Relaxed surfaces of UOs2Si2 (I4/mmm)

Miller indices refer to the conventional cell with roughly a = 4.1 Å, c = 9.7 Å. A slab's termination, or an adsorbate's site, needn't be the most stable one. Unless it was free, the lattice is the bulk crystal's, which may come from another functional.

A (001) slab (8 Os, 8 Si and 4 U atoms), relaxed in RPBE with the first 12 atoms held:
20
Lattice="5.9036 0 0 0 5.9232 0 0 0 23.8674" pbc="T T F"
U 0 0 6.809
U 2.952 2.962 6.809
Si 2.952 0 7.512
Si 0 2.962 7.512
Os 1.476 1.481 8.874
Os 4.428 1.481 8.874
Os 1.476 4.442 8.874
Os 4.428 4.442 8.874
Si 0 0 10.079
Si 2.952 2.962 10.079
U 2.952 0 11.288
U 0 2.962 11.288
Si 0 0 12.477
Si 2.952 2.962 12.477
Os 1.476 1.481 13.596
Os 4.428 1.481 13.596
Os 1.476 4.442 13.596
Os 4.428 4.442 13.596
Si 2.952 0 14.763
Si 0 2.962 14.763

A (001) slab (8 Os, 8 Si and 4 U atoms), relaxed in RPBE with the first 12 atoms held:
20
Lattice="5.9036 0 0 0 5.9232 0 0 0 23.8674" pbc="T T F"
Si 2.952 0 6.593
Si 0 2.962 6.593
Os 1.476 1.481 7.759
Os 4.428 1.481 7.759
Os 1.476 4.442 7.759
Os 4.428 4.442 7.759
Si 0 0 8.871
Si 2.952 2.962 8.871
U 2.952 0 10.079
U 0 2.962 10.079
Si 0 0 11.288
Si 2.952 2.962 11.288
Os 1.476 1.481 12.563
Os 4.428 1.481 12.563
Os 1.476 4.442 12.563
Os 4.428 4.442 12.563
Si 2.952 0 13.913
Si 0 2.962 13.913
U 0 0 14.594
U 2.952 2.962 14.594

A (001) slab with H added as an adsorbate (1 H, 8 Os, 8 Si and 4 U atoms, net moment 0.2 μB), relaxed in RPBE with the first 12 atoms held:
21
Lattice="5.9036 0 0 0 5.9232 0 0 0 23.8674" pbc="T T F"
U 0 0 6.809
U 2.952 2.962 6.809
Si 2.952 0 7.512
Si 0 2.962 7.512
Os 1.476 1.481 8.874
Os 4.428 1.481 8.874
Os 1.476 4.442 8.874
Os 4.428 4.442 8.874
Si 0 0 10.079
Si 2.952 2.962 10.079
U 2.952 0 11.288
U 0 2.962 11.288
Si 0 0 12.498
Si 2.952 2.962 12.498
Os 1.488 1.469 13.625
Os 4.416 1.469 13.625
Os 1.488 4.454 13.625
Os 4.416 4.454 13.625
Si 2.952 0 14.803
Si 0 2.962 14.816
H 0 2.962 16.324

A (001) slab with N added as an adsorbate (1 N, 8 Os, 8 Si and 4 U atoms, net moment 0.1 μB), relaxed in RPBE with the first 12 atoms held:
21
Lattice="5.9036 0 0 0 5.9232 0 0 0 23.8674" pbc="T T F"
Si 2.952 0 6.593
Si 0 2.962 6.593
Os 1.476 1.481 7.759
Os 4.428 1.481 7.759
Os 1.476 4.442 7.759
Os 4.428 4.442 7.759
Si 0 0 8.871
Si 2.952 2.962 8.871
U 2.952 0 10.079
U 0 2.962 10.079
Si 0 0 11.288
Si 2.952 2.962 11.288
Os 4.375 1.43 12.458
Os 1.473 1.464 12.57
Os 1.482 4.449 12.59
Os 4.411 4.439 12.571
Si 0.029 2.989 13.748
Si 2.93 5.898 13.937
U 5.846 0.275 14.678
U 3.225 2.9 14.685
N 5.277 2.326 15.354
